Relaxed structures from a DFT study of interstitial F at the Frank partial of interstitial type in Si (Fd-3m)

They can include metastable forms and reference structures, such as a clean host or a free molecule. Learned potentials proposed many of the starting structures, and made any amorphous part.

The defect in the dipole's cell (FSi624, charge -1), relaxed in r2SCAN:
625
Lattice="20.0514 -20.3168 -0.0005 20.2121 20.3168 -0.0013 0 0 15.3992" pbc="T T T"
Si 25.347 -12.407 0.019
Si 18.635 -9.754 0.018
Si 14.101 -9.144 0.004
Si 20.887 -9.012 0.038
Si 14.132 -6.754 0.043
Si 25.56 6.786 0.039
Si 18.81 9.02 0.037
Si 25.597 9.176 0.002
Si 21.06 9.767 0.017
Si 14.347 12.393 0.015
Si 25.361 -10.067 0.055
Si 27.647 -9.551 0.098
Si 27.647 -7.174 0.104
Si 20.916 -6.66 0.079
Si 29.932 -6.679 0.083
Si 23.197 -5.975 0.097
Si 16.364 -5.889 0.067
Si 29.966 -4.319 0.076
Si 23.239 -3.596 0.14
Si 16.383 -3.511 0.119
Si 11.807 -2.802 0.12
Si 18.658 -2.735 0.129
Si 21.032 2.748 0.129
Si 27.859 2.915 0.092
Si 23.304 3.529 0.116
Si 16.453 3.606 0.14
Si 23.331 5.908 0.066
Si 16.5 5.981 0.099
Si 9.776 6.554 0.13
Si 18.779 6.669 0.078
Si 12.043 7.13 0.117
Si 12.046 9.508 0.095
Si 14.329 10.049 0.055
Si 25.527 -2.882 0.154
Si 18.707 -0.365 0.194
Si 20.977 0.377 0.193
Si 14.168 2.896 0.167
Si 9.756 4.159 0.176
Si 25.502 -0.45 0.288
Si 14.179 0.478 0.282
Si 11.921 -0.292 0.425
Si 27.719 0.455 0.37
Si 8.303 -1.341 1.472
Si 31.443 1.404 1.456
Si 6.015 -1.139 1.596
Si 33.715 1.153 1.583
Si 19.746 -19.147 1.749
Si 35.828 -1.941 1.742
Si 33.713 -1.112 1.656
Si 5.954 1.122 1.654
Si 3.844 1.951 1.737
Si 37.813 1.985 1.73
Si 22.088 18.345 1.73
Si 19.94 19.157 1.748
Si 17.546 -15.989 1.835
Si 6.405 -4.773 1.839
Si 8.521 -3.635 1.841
Si 31.167 3.687 1.837
Si 33.288 4.806 1.836
Si 22.142 16.003 1.834
Si 24.111 -16.065 1.868
Si 19.743 -15.204 1.853
Si 26.436 -13.259 1.944
Si 13.057 -13.184 1.867
Si 19.737 -12.872 1.897
Si 15.243 -12.216 1.887
Si 21.975 -12.152 1.919
Si 15.255 -9.857 1.926
Si 10.801 -9.555 1.892
Si 17.487 -9.012 1.946
Si 10.871 -7.185 1.887
Si 33.341 -4.742 1.894
Si 35.634 -4.246 1.865
Si 6.357 4.733 1.897
Si 28.823 7.224 1.886
Si 22.21 9.029 1.945
Si 28.898 9.593 1.891
Si 24.44 9.883 1.925
Si 17.717 12.152 1.917
Si 24.453 12.241 1.886
Si 19.953 12.88 1.896
Si 13.261 13.247 1.942
Si 26.638 13.217 1.866
Si 19.946 15.212 1.852
Si 28.74 -10.455 2.029
Si 21.995 -9.818 1.96
Si 24.273 -9.204 1.984
Si 31.015 -7.531 2.031
Si 24.289 -6.844 2.019
Si 17.511 -6.65 1.988
Si 26.577 -6.26 2.044
Si 12.978 -6.01 1.971
Si 19.774 -5.882 2.007
Si 12.977 -3.581 2.035
Si 19.808 -3.52 2.05
F 29.111 -1.871 2.02
Si 19.882 3.53 2.05
Si 26.694 3.632 2.032
Si 19.921 5.893 2.007
Si 26.712 6.055 1.972
Si 13.112 6.201 2.046
Si 22.183 6.666 1.988
Si 15.392 6.824 2.021
Si 8.69 7.485 2.041
Si 15.418 9.187 1.984
Si 17.694 9.816 1.96
Si 10.961 10.413 2.027
Si 26.562 -3.846 2.079
Si 28.892 -3.641 2.074
Si 22.094 -2.791 2.068
Si 15.231 -2.725 2.051
Si 22.11 -0.415 2.127
Si 17.57 0.426 2.126
Si 24.453 2.749 2.052
Si 17.597 2.801 2.068
Si 10.792 3.153 2.136
Si 13.071 3.797 2.083
Si 15.308 -0.334 2.179
Si 24.366 0.356 2.182
Si 10.881 0.718 2.425
Si 28.79 -0.112 2.481
Si 8.83 -0.071 3.334
Si 30.92 0.239 3.383
Si 5.039 -1.932 3.543
Si 34.658 1.954 3.545
Si 32.482 -1.564 3.567
Si 2.884 -1.163 3.645
Si 36.809 1.177 3.646
Si 7.155 1.592 3.573
Si 20.759 -18.344 3.678
Si 36.838 -1.139 3.661
Si 2.845 1.151 3.662
Si 18.925 18.354 3.677
Si 20.821 -16.001 3.774
Si 23.039 -15.268 3.796
Si 16.449 -15.219 3.766
Si 23.067 -12.954 3.841
Si 16.409 -12.895 3.809
Si 18.627 -12.096 3.826
Si 11.948 -10.212 3.817
Si 9.721 -6.534 3.802
Si 5.199 -4.222 3.755
Si 9.746 -4.149 3.789
Si 32.25 -3.869 3.805
Si 7.442 3.877 3.819
Si 29.948 4.195 3.795
Si 34.488 4.245 3.753
Si 29.975 6.578 3.802
Si 32.099 7.745 3.796
Si 27.751 10.248 3.817
Si 21.068 12.109 3.824
Si 27.81 12.609 3.795
Si 23.283 12.914 3.807
Si 16.624 12.956 3.839
Si 23.241 15.237 3.764
Si 16.65 15.271 3.795
Si 18.867 16.011 3.772
Si 25.349 -12.404 3.87
Si 25.364 -10.062 3.909
Si 18.634 -9.755 3.868
Si 14.101 -9.143 3.854
Si 20.885 -9.014 3.889
Si 14.132 -6.753 3.893
Si 20.913 -6.663 3.928
Si 16.364 -5.888 3.917
Si 23.331 5.908 3.918
Si 16.5 5.981 3.949
Si 18.779 6.669 3.929
Si 25.559 6.786 3.896
Si 18.81 9.02 3.888
Si 25.597 9.175 3.854
Si 21.06 9.767 3.867
Si 14.328 10.05 3.907
Si 14.345 12.394 3.87
Si 27.651 -9.544 3.953
Si 27.651 -7.165 3.977
Si 29.93 -6.639 3.991
Si 23.194 -5.981 3.95
Si 23.233 -3.605 3.989
Si 16.383 -3.511 3.968
Si 25.521 -2.9 4.032
Si 11.807 -2.802 3.97
Si 18.658 -2.736 3.979
Si 18.707 -0.365 4.044
Si 20.976 0.377 4.046
Si 21.032 2.747 3.98
Si 14.168 2.896 4.018
Si 27.866 2.895 3.98
Si 23.304 3.528 3.972
Si 16.453 3.606 3.99
Si 9.756 4.159 4.027
Si 9.776 6.554 3.982
Si 12.043 7.131 3.969
Si 12.046 9.509 3.953
Si 29.96 -4.26 4.069
Si 25.466 -0.478 4.14
Si 14.179 0.478 4.132
Si 11.921 -0.292 4.275
Si 27.665 0.39 4.395
Si 8.303 -1.341 5.321
Si 6.016 -1.139 5.446
Si 31.431 1.427 5.377
Si 33.71 -1.103 5.495
Si 5.955 1.122 5.503
Si 33.705 1.161 5.461
Si 19.746 -19.146 5.599
Si 35.824 -1.94 5.58
Si 3.844 1.952 5.587
Si 37.812 1.986 5.583
Si 22.088 18.346 5.579
Si 19.94 19.158 5.597
Si 24.111 -16.065 5.718
Si 17.546 -15.988 5.685
Si 19.744 -15.202 5.703
Si 13.059 -13.179 5.719
Si 19.739 -12.87 5.747
Si 15.245 -12.213 5.738
Si 10.801 -9.556 5.742
Si 10.872 -7.186 5.737
Si 6.405 -4.772 5.689
Si 33.331 -4.727 5.743
Si 35.627 -4.243 5.714
Si 8.521 -3.635 5.691
Si 31.173 3.71 5.706
Si 6.357 4.734 5.747
Si 33.296 4.813 5.691
Si 28.823 7.222 5.739
Si 28.898 9.591 5.741
Si 24.453 12.241 5.736
Si 19.952 12.881 5.745
Si 26.639 13.217 5.716
Si 19.946 15.213 5.701
Si 22.141 16.004 5.683
Si 26.437 -13.258 5.795
Si 21.977 -12.147 5.769
Si 15.256 -9.856 5.776
Si 22 -9.812 5.811
Si 24.278 -9.19 5.836
Si 17.487 -9.012 5.797
Si 17.511 -6.65 5.838
Si 12.978 -6.01 5.821
Si 26.713 6.052 5.827
Si 22.183 6.665 5.839
Si 22.21 9.028 5.796
Si 15.418 9.188 5.835
Si 17.694 9.817 5.809
Si 24.44 9.883 5.776
Si 17.716 12.153 5.767
Si 13.258 13.259 5.79
Si 28.74 -10.453 5.883
Si 31.015 -7.529 5.905
Si 24.301 -6.827 5.872
Si 26.584 -6.215 5.899
Si 19.773 -5.884 5.857
Si 26.617 -3.807 5.942
Si 12.977 -3.582 5.885
Si 19.807 -3.521 5.899
Si 22.092 -2.794 5.92
Si 15.231 -2.726 5.9
Si 24.456 2.738 5.902
Si 17.597 2.8 5.918
Si 19.882 3.529 5.901
Si 26.697 3.628 5.906
Si 13.071 3.797 5.933
Si 19.921 5.893 5.857
Si 13.111 6.202 5.897
Si 15.391 6.825 5.871
Si 8.691 7.487 5.892
Si 10.961 10.416 5.886
Si 28.889 -3.153 5.979
Si 22.104 -0.419 5.982
Si 15.309 -0.335 6.029
Si 24.36 0.342 6.045
Si 17.571 0.426 5.977
Si 10.792 3.153 5.986
Si 28.815 -0.703 6.288
Si 10.881 0.717 6.275
Si 8.83 -0.071 7.184
Si 30.86 0.103 7.189
Si 5.039 -1.931 7.393
Si 32.525 -1.575 7.424
Si 7.156 1.592 7.422
Si 34.667 1.955 7.407
Si 20.759 -18.343 7.528
Si 2.883 -1.162 7.494
Si 36.833 -1.139 7.505
Si 2.845 1.151 7.512
Si 36.815 1.176 7.501
Si 18.921 18.355 7.523
Si 20.822 -16 7.623
Si 23.04 -15.265 7.646
Si 16.452 -15.218 7.618
Si 5.198 -4.221 7.604
Si 9.746 -4.149 7.639
Si 34.493 4.245 7.607
Si 32.097 7.741 7.648
Si 27.81 12.609 7.645
Si 23.24 15.238 7.613
Si 16.648 15.273 7.643
Si 18.866 16.011 7.62
Si 23.07 -12.951 7.691
Si 16.41 -12.894 7.66
Si 25.351 -12.397 7.72
Si 18.628 -12.095 7.677
Si 11.946 -10.215 7.668
Si 18.635 -9.754 7.718
Si 14.1 -9.145 7.704
Si 20.886 -9.012 7.739
Si 14.131 -6.755 7.743
Si 9.721 -6.534 7.652
Si 32.247 -3.864 7.664
Si 7.442 3.877 7.669
Si 29.937 4.191 7.651
Si 29.972 6.573 7.656
Si 25.56 6.785 7.748
Si 18.81 9.02 7.737
Si 25.597 9.175 7.705
Si 21.059 9.768 7.716
Si 27.752 10.247 7.667
Si 21.067 12.109 7.673
Si 14.344 12.4 7.717
Si 23.282 12.916 7.655
Si 16.624 12.958 7.688
Si 25.368 -10.054 7.758
Si 27.655 -9.528 7.802
Si 27.654 -7.146 7.82
Si 20.914 -6.662 7.779
Si 29.918 -6.562 7.825
Si 23.194 -5.977 7.8
Si 16.363 -5.889 7.767
Si 23.236 -3.603 7.841
Si 16.383 -3.512 7.818
Si 11.807 -2.802 7.82
Si 18.657 -2.737 7.829
Si 21.033 2.746 7.83
Si 27.886 2.825 7.821
Si 23.307 3.524 7.821
Si 16.453 3.605 7.84
Si 23.332 5.904 7.767
Si 16.5 5.98 7.798
Si 9.777 6.555 7.832
Si 18.779 6.669 7.778
Si 12.043 7.132 7.82
Si 12.045 9.511 7.805
Si 14.327 10.055 7.756
Si 29.937 -4.16 7.87
Si 25.52 -2.893 7.874
Si 18.705 -0.366 7.896
Si 20.975 0.375 7.899
Si 14.168 2.893 7.866
Si 9.756 4.16 7.876
Si 25.509 -0.474 7.988
Si 14.179 0.477 7.981
Si 11.921 -0.293 8.125
Si 27.764 0.304 8.138
Si 8.302 -1.341 9.171
Si 31.381 1.366 9.184
Si 6.014 -1.139 9.296
Si 33.67 1.155 9.297
Si 35.841 -1.942 9.435
Si 33.732 -1.107 9.353
Si 5.956 1.122 9.352
Si 3.846 1.953 9.436
Si 37.817 1.985 9.436
Si 22.086 18.346 9.428
Si 19.938 19.158 9.444
Si 19.749 -19.147 9.45
Si 17.548 -15.989 9.536
Si 6.404 -4.771 9.538
Si 8.52 -3.635 9.54
Si 31.168 3.664 9.545
Si 33.285 4.797 9.541
Si 19.946 15.213 9.55
Si 22.142 16.004 9.532
Si 24.112 -16.064 9.568
Si 19.745 -15.201 9.553
Si 26.438 -13.256 9.643
Si 13.055 -13.192 9.569
Si 19.741 -12.869 9.597
Si 15.241 -12.219 9.588
Si 21.978 -12.146 9.619
Si 15.255 -9.86 9.626
Si 10.8 -9.556 9.592
Si 17.486 -9.013 9.646
Si 10.871 -7.186 9.587
Si 33.332 -4.73 9.591
Si 35.628 -4.243 9.564
Si 6.358 4.736 9.597
Si 28.821 7.221 9.59
Si 22.209 9.029 9.644
Si 28.897 9.591 9.592
Si 24.437 9.888 9.622
Si 17.718 12.153 9.614
Si 24.451 12.245 9.584
Si 19.953 12.881 9.594
Si 26.637 13.219 9.564
Si 13.256 13.26 9.639
Si 28.741 -10.447 9.729
Si 22.001 -9.811 9.66
Si 24.279 -9.187 9.685
Si 31.005 -7.496 9.733
Si 24.303 -6.824 9.721
Si 17.511 -6.651 9.688
Si 26.585 -6.207 9.746
Si 12.978 -6.011 9.671
Si 19.773 -5.883 9.707
Si 12.977 -3.582 9.735
Si 19.808 -3.52 9.75
Si 19.881 3.529 9.749
Si 26.713 3.602 9.735
Si 19.92 5.893 9.706
Si 26.718 6.036 9.671
Si 13.113 6.196 9.744
Si 22.182 6.665 9.686
Si 15.392 6.825 9.719
Si 8.692 7.491 9.74
Si 15.419 9.188 9.681
Si 17.694 9.817 9.658
Si 10.956 10.438 9.726
Si 26.622 -3.799 9.785
Si 28.898 -3.146 9.834
Si 22.093 -2.793 9.769
Si 15.231 -2.726 9.751
Si 22.119 -0.418 9.828
Si 17.569 0.425 9.827
Si 24.462 2.738 9.751
Si 17.596 2.8 9.767
Si 10.792 3.152 9.835
Si 13.072 3.794 9.781
Si 15.307 -0.335 9.879
Si 24.382 0.345 9.885
Si 28.81 -0.706 10.14
Si 10.881 0.717 10.125
Si 8.829 -0.071 11.033
Si 30.86 0.086 11.044
Si 5.037 -1.932 11.243
Si 34.646 1.947 11.245
Si 32.532 -1.582 11.273
Si 2.881 -1.163 11.344
Si 36.802 1.175 11.345
Si 7.155 1.592 11.272
Si 20.765 -18.344 11.377
Si 36.841 -1.14 11.36
Si 2.849 1.15 11.361
Si 18.927 18.354 11.376
Si 20.823 -16.001 11.473
Si 23.041 -15.265 11.495
Si 16.449 -15.221 11.466
Si 23.07 -12.951 11.54
Si 16.409 -12.897 11.508
Si 18.626 -12.097 11.526
Si 11.946 -10.216 11.517
Si 9.721 -6.533 11.501
Si 5.198 -4.221 11.454
Si 9.745 -4.148 11.489
Si 32.25 -3.87 11.515
Si 7.442 3.877 11.518
Si 29.942 4.179 11.491
Si 34.49 4.238 11.455
Si 29.975 6.566 11.502
Si 32.097 7.739 11.496
Si 25.595 9.178 11.548
Si 27.749 10.251 11.515
Si 21.067 12.109 11.523
Si 27.808 12.612 11.494
Si 23.282 12.916 11.506
Si 16.626 12.956 11.536
Si 23.24 15.238 11.463
Si 16.651 15.271 11.49
Si 18.868 16.011 11.47
Si 25.351 -12.398 11.569
Si 25.368 -10.055 11.606
Si 18.634 -9.755 11.568
Si 27.655 -9.529 11.65
Si 14.1 -9.146 11.553
Si 20.886 -9.012 11.588
Si 14.131 -6.755 11.593
Si 20.914 -6.662 11.628
Si 23.194 -5.977 11.648
Si 16.364 -5.889 11.617
Si 23.331 5.907 11.614
Si 16.5 5.981 11.648
Si 18.779 6.669 11.627
Si 25.557 6.79 11.583
Si 18.81 9.02 11.586
Si 12.047 9.503 11.637
Si 21.06 9.768 11.566
Si 14.329 10.051 11.603
Si 14.347 12.395 11.561
Si 27.655 -7.147 11.664
Si 29.919 -6.563 11.673
Si 29.938 -4.159 11.722
Si 23.237 -3.602 11.69
Si 16.383 -3.511 11.669
Si 25.521 -2.891 11.716
Si 11.807 -2.802 11.67
Si 18.658 -2.736 11.679
Si 18.709 -0.366 11.743
Si 20.98 0.376 11.743
Si 21.032 2.747 11.677
Si 27.885 2.827 11.671
Si 14.168 2.894 11.717
Si 23.304 3.527 11.664
Si 16.453 3.606 11.689
Si 9.756 4.159 11.725
Si 9.776 6.553 11.679
Si 12.044 7.127 11.661
Si 25.513 -0.472 11.839
Si 14.178 0.477 11.832
Si 11.92 -0.292 11.975
Si 27.768 0.307 11.992
Si 8.302 -1.341 13.021
Si 31.386 1.363 13.031
Si 6.014 -1.139 13.145
Si 33.674 1.148 13.148
Si 33.732 -1.115 13.205
Si 5.955 1.122 13.203
Si 19.75 -19.148 13.294
Si 35.842 -1.945 13.286
Si 3.845 1.951 13.287
Si 37.818 1.984 13.275
Si 22.087 18.346 13.28
Si 19.938 19.157 13.298
Si 24.111 -16.066 13.417
Si 17.547 -15.99 13.385
Si 19.744 -15.202 13.402
Si 13.055 -13.191 13.417
Si 19.74 -12.87 13.446
Si 15.241 -12.219 13.437
Si 10.801 -9.555 13.44
Si 10.871 -7.185 13.436
Si 6.404 -4.772 13.389
Si 33.34 -4.741 13.436
Si 35.634 -4.248 13.413
Si 8.52 -3.635 13.391
Si 31.17 3.662 13.391
Si 6.357 4.732 13.446
Si 33.286 4.797 13.388
Si 28.822 7.227 13.431
Si 28.896 9.595 13.437
Si 24.453 12.242 13.435
Si 19.953 12.88 13.444
Si 26.638 13.218 13.415
Si 19.947 15.212 13.4
Si 22.142 16.004 13.383
Si 26.436 -13.26 13.492
Si 21.977 -12.148 13.468
Si 15.255 -9.86 13.475
Si 22 -9.812 13.509
Si 24.277 -9.191 13.533
Si 17.486 -9.013 13.496
Si 31.021 -7.55 13.547
Si 17.511 -6.651 13.538
Si 12.978 -6.01 13.521
Si 26.71 6.059 13.509
Si 22.183 6.666 13.536
Si 22.21 9.029 13.494
Si 15.418 9.187 13.531
Si 17.694 9.817 13.508
Si 24.44 9.883 13.472
Si 17.717 12.152 13.465
Si 13.263 13.249 13.486
Si 28.739 -10.457 13.574
Si 24.301 -6.827 13.569
Si 26.583 -6.215 13.591
Si 19.774 -5.883 13.557
Si 26.618 -3.806 13.627
Si 12.977 -3.581 13.585
Si 19.808 -3.52 13.6
Si 22.094 -2.791 13.616
Si 15.231 -2.726 13.6
Si 24.455 2.746 13.597
Si 17.597 2.801 13.617
Si 19.882 3.53 13.598
Si 26.692 3.64 13.557
Si 13.071 3.797 13.632
Si 19.921 5.893 13.556
Si 13.112 6.201 13.593
Si 15.391 6.825 13.569
Si 8.69 7.484 13.588
Si 10.963 10.403 13.561
Si 28.89 -3.154 13.688
Si 22.115 -0.416 13.676
Si 15.309 -0.334 13.729
Si 17.571 0.426 13.675
Si 24.375 0.351 13.726
Si 10.792 3.153 13.685
Si 28.817 -0.691 14.013
Si 10.88 0.717 13.975
Si 8.829 -0.071 14.883
Si 30.873 0.09 14.897
Si 5.039 -1.932 15.093
Si 32.523 -1.595 15.121
Si 7.156 1.592 15.123
Si 34.671 1.954 15.079
Si 20.758 -18.345 15.227
Si 2.883 -1.163 15.195
Si 36.834 -1.141 15.214
Si 2.844 1.151 15.211
Si 36.818 1.174 15.188
Si 18.922 18.354 15.229
Si 20.82 -16.003 15.323
Si 23.038 -15.269 15.345
Si 16.45 -15.219 15.315
Si 5.198 -4.221 15.305
Si 9.746 -4.149 15.339
Si 29.946 4.204 15.332
Si 34.491 4.242 15.302
Si 29.973 6.582 15.347
Si 32.099 7.744 15.344
Si 27.81 12.61 15.345
Si 23.24 15.237 15.314
Si 16.653 15.27 15.342
Si 18.869 16.01 15.321
Si 23.065 -12.957 15.39
Si 16.41 -12.895 15.358
Si 18.627 -12.096 15.375
Si 11.947 -10.212 15.366
Si 9.721 -6.533 15.352
Si 32.262 -3.891 15.364
Si 7.442 3.877 15.368
Si 27.751 10.248 15.365
Si 21.067 12.109 15.374
Si 23.283 12.914 15.356
Si 16.626 12.955 15.388
